Relaxed structures: R-3m Sb2Te2Se(0001) on F-43m InP(111)B

4 cells of Sb2Te2Se(0001) on 4 of InP(111)B, with [2-1-10] along [10-1]; the film is strained by −0.9% and −0.9% in the plane and +1.1% along its normal. The learned potential PET-MAD placed the film on the substrate, for up to three pairs of terminations. DFT then relaxed up to 6 Å on each side of the interface, with the rest of the substrate held and the rest of the film rigid, and the same atoms of each slab alone.

The interface (28 In, 28 P, 24 Sb, 12 Se and 24 Te atoms), relaxed in r2SCAN+rVV10:
116
Lattice="8.3241 0 0 -4.162 7.2089 0 0 0 64.8" pbc="T T F"
In 4.173 2.575 6.563
In -2.222 5.916 6.562
In 2.248 5.921 6.561
P 0.015 0.289 6.678
P -1.818 3.456 6.677
P 1.844 3.461 6.674
P 0.013 7.205 6.746
In 0.009 0.018 9.266
In -2.058 3.595 9.266
In 2.071 3.595 9.263
In 0.01 7.208 9.356
P 4.169 4.805 10.135
P 2.083 1.206 10.154
P 6.259 1.204 10.155
P 0.007 4.796 10.154
In 2.081 1.202 12.694
In 6.243 1.202 12.694
In 0 4.806 12.694
In 4.162 4.806 12.694
P 0 2.403 13.544
P 4.162 2.403 13.544
P -2.081 6.007 13.544
P 2.081 6.007 13.544
In 0 2.403 16.093
In 4.162 2.403 16.093
In -2.081 6.007 16.093
In 2.081 6.007 16.093
P 0 0 16.942
P 4.162 0 16.942
P -2.081 3.604 16.942
P 2.081 3.604 16.942
In 0 0 19.491
In 4.162 0 19.491
In -2.081 3.604 19.491
In 2.081 3.604 19.491
P 2.081 1.202 20.341
P 6.243 1.202 20.341
P 0 4.806 20.341
P 4.162 4.806 20.341
In 2.081 1.202 22.889
In 6.243 1.202 22.889
In 0 4.806 22.889
In 4.162 4.806 22.889
P 0 2.397 23.678
P -2.087 6.01 23.674
P 2.086 6.01 23.679
P 4.161 2.403 23.911
In -0.012 2.245 26.204
In -2.23 6.092 26.2
In 2.209 6.094 26.205
In 4.14 2.413 26.601
P -1.97 3.677 27.131
P 1.934 3.687 27.145
P -0.009 7.074 27.132
P 8.317 0.002 27.383
In -0.027 4.819 28.503
Te 0.017 2.335 30.601
Te 4.18 2.379 30.552
Te -2.114 6.013 30.6
Te 2.138 6.007 30.603
Sb -2.072 3.6 32.297
Sb 2.074 3.595 32.3
Sb -0.003 7.185 32.297
Sb 4.151 7.204 32.535
Se 2.077 1.173 34.171
Se 6.268 1.173 34.167
Se 0.013 4.784 34.157
Se 4.173 4.802 34.172
Sb 0.009 2.383 35.968
Sb 4.171 2.383 35.968
Sb -2.072 5.988 35.968
Sb 2.09 5.988 35.968
Te 2.09 3.584 37.716
Te 6.252 3.584 37.716
Te 0.009 7.189 37.716
Te 4.171 7.189 37.716
Te 2.09 1.181 40.873
Te 6.252 1.181 40.873
Te 0.009 4.785 40.873
Te 4.171 4.785 40.873
Sb 0.009 2.383 42.622
Sb 4.171 2.383 42.622
Sb -2.072 5.987 42.622
Sb 2.09 5.987 42.622
Se 2.09 3.584 44.424
Se 6.252 3.584 44.424
Se 0.009 7.189 44.424
Se 4.171 7.189 44.424
Sb 2.09 1.182 46.224
Sb 6.252 1.182 46.224
Sb 0.009 4.786 46.224
Sb 4.171 4.786 46.224
Te 0.009 2.383 47.973
Te 4.171 2.383 47.973
Te -2.072 5.987 47.973
Te 2.09 5.987 47.973
Te 2.09 3.584 51.13
Te 6.252 3.584 51.13
Te 0.009 7.189 51.13
Te 4.171 7.189 51.13
Sb 2.09 1.181 52.879
Sb 6.252 1.181 52.879
Sb 0.009 4.786 52.879
Sb 4.171 4.786 52.879
Se 0.01 2.388 54.69
Se 4.172 2.388 54.69
Se -2.071 5.993 54.69
Se 2.091 5.993 54.69
Sb -2.071 3.588 56.502
Sb 2.091 3.588 56.502
Sb -4.152 7.193 56.502
Sb 0.01 7.193 56.502
Te 2.093 1.185 58.242
Te 6.255 1.185 58.242
Te 0.012 4.79 58.242
Te 4.174 4.79 58.242

The strained slab of R-3m Sb2Te2Se(0001) alone (24 Sb, 12 Se and 24 Te atoms), relaxed in r2SCAN+rVV10:
60
Lattice="8.3241 0 0 -4.162 7.2089 0 0 0 40.96" pbc="T T F"
Te 0.011 2.377 6.669
Te 4.174 2.377 6.669
Te -2.07 5.982 6.669
Te 2.092 5.982 6.669
Sb 2.074 3.591 8.414
Sb 6.236 3.59 8.414
Sb -0.007 7.195 8.414
Sb 4.155 7.195 8.414
Se 2.091 1.177 10.217
Se 6.253 1.177 10.217
Se 0.009 4.781 10.217
Se 4.172 4.781 10.217
Sb 0 2.382 12.023
Sb 4.162 2.382 12.023
Sb -2.081 5.987 12.023
Sb 2.081 5.987 12.023
Te 2.081 3.584 13.772
Te 6.243 3.584 13.772
Te 0 7.188 13.772
Te 4.162 7.188 13.772
Te 2.081 1.18 16.929
Te 6.243 1.18 16.929
Te 0 4.785 16.929
Te 4.162 4.785 16.929
Sb 0 2.382 18.678
Sb 4.162 2.382 18.678
Sb -2.081 5.986 18.678
Sb 2.081 5.986 18.678
Se 2.081 3.583 20.48
Se 6.243 3.583 20.48
Se 0 7.188 20.48
Se 4.162 7.188 20.48
Sb 2.081 1.181 22.28
Sb 6.243 1.181 22.28
Sb 0 4.785 22.28
Sb 4.162 4.785 22.28
Te 0 2.382 24.029
Te 4.162 2.382 24.029
Te -2.081 5.987 24.029
Te 2.081 5.987 24.029
Te 2.081 3.583 27.186
Te 6.243 3.583 27.186
Te 0 7.188 27.186
Te 4.162 7.188 27.186
Sb 2.081 1.18 28.935
Sb 6.243 1.18 28.935
Sb 0 4.785 28.935
Sb 4.162 4.785 28.935
Se 0.001 2.388 30.745
Se 4.163 2.388 30.745
Se -2.08 5.992 30.745
Se 2.082 5.992 30.745
Sb 2.082 3.587 32.558
Sb 6.244 3.587 32.558
Sb 0.001 7.192 32.558
Sb 4.163 7.192 32.558
Te 2.085 1.184 34.297
Te 6.247 1.184 34.297
Te 0.004 4.789 34.297
Te 4.166 4.789 34.297

The interface (28 In, 28 P, 24 Sb, 12 Se and 24 Te atoms), relaxed in r2SCAN+rVV10:
116
Lattice="8.3241 0 0 -4.162 7.2089 0 0 0 67.2" pbc="T T F"
P -2.079 6.01 6.827
In -2.077 3.839 8.395
In -3.952 7.098 8.401
In -0.203 7.091 8.402
P 6.247 1.202 8.984
In 2.088 3.614 9.286
P 2.087 1.191 9.576
P -0.014 4.817 9.575
P 4.189 4.822 9.576
In 6.242 1.203 11.765
In 2.081 1.203 12.101
In 0.002 4.806 12.101
In 4.161 4.806 12.102
P 0 2.403 12.861
P 4.162 2.403 12.861
P -2.081 6.007 12.861
P 2.081 6.007 12.861
In 0 2.403 15.41
In 4.162 2.403 15.41
In -2.081 6.007 15.41
In 2.081 6.007 15.41
P 0 0 16.259
P 4.162 0 16.259
P -2.081 3.604 16.259
P 2.081 3.604 16.259
In 0 0 18.808
In 4.162 0 18.808
In -2.081 3.604 18.808
In 2.081 3.604 18.808
P 2.081 1.202 19.658
P 6.243 1.202 19.658
P 0 4.806 19.658
P 4.162 4.806 19.658
In 2.081 1.202 22.206
In 6.243 1.202 22.206
In 0 4.806 22.206
In 4.162 4.806 22.206
P 0 2.403 23.056
P 4.162 2.403 23.056
P -2.081 6.007 23.056
P 2.081 6.007 23.056
In -0.014 2.38 25.606
In 4.148 2.405 25.612
In -2.109 6.016 25.605
In 2.086 6.017 25.606
P 4.152 7.205 26.436
P -2.067 3.617 26.463
P 2.039 3.619 26.463
P -0.012 7.179 26.46
In 4.143 0.419 28.974
In 2.442 3.377 28.973
In 5.857 3.387 28.975
In 4.147 7.199 28.987
P 2.004 1.158 30.062
P 6.287 1.159 30.053
P 4.145 4.866 30.062
Te -0.04 2.423 32.749
Te -2.103 5.985 32.74
Te 2.012 5.98 32.746
Te 4.117 2.394 32.769
Sb 8.263 0 34.5
Sb 2.02 3.605 34.501
Sb 6.188 3.605 34.487
Sb -0.059 7.201 34.487
Se 2.003 1.18 36.318
Se 6.218 1.18 36.313
Se -0.054 4.802 36.347
Se 4.112 4.831 36.319
Sb -0.053 2.398 38.109
Sb 4.109 2.398 38.109
Sb -2.134 6.003 38.109
Sb 2.028 6.003 38.109
Te 2.028 3.6 39.858
Te 6.19 3.6 39.858
Te -0.053 7.204 39.858
Te 4.109 7.204 39.858
Te 2.029 1.196 43.015
Te 6.191 1.196 43.015
Te -0.052 4.801 43.015
Te 4.11 4.801 43.015
Sb -0.052 2.398 44.764
Sb 4.11 2.398 44.764
Sb -2.133 6.002 44.764
Sb 2.029 6.002 44.764
Se 2.028 3.599 46.566
Se 6.191 3.599 46.566
Se -0.053 7.204 46.566
Se 4.109 7.204 46.566
Sb 2.028 1.197 48.366
Sb 6.19 1.197 48.366
Sb -0.053 4.801 48.366
Sb 4.109 4.801 48.366
Te -0.053 2.398 50.115
Te 4.109 2.398 50.115
Te -2.134 6.003 50.115
Te 2.028 6.003 50.115
Te 2.029 3.599 53.272
Te 6.191 3.599 53.272
Te -0.052 7.204 53.272
Te 4.11 7.204 53.272
Sb 2.029 1.196 55.021
Sb 6.191 1.196 55.021
Sb -0.052 4.801 55.021
Sb 4.11 4.801 55.021
Se -0.051 2.404 56.831
Se 4.111 2.404 56.831
Se -2.132 6.008 56.831
Se 2.03 6.008 56.831
Sb 2.03 3.604 58.644
Sb 6.192 3.604 58.644
Sb -0.051 7.208 58.644
Sb 4.111 7.208 58.644
Te 2.032 1.2 60.383
Te 6.194 1.2 60.383
Te -0.049 4.805 60.383
Te 4.113 4.805 60.383
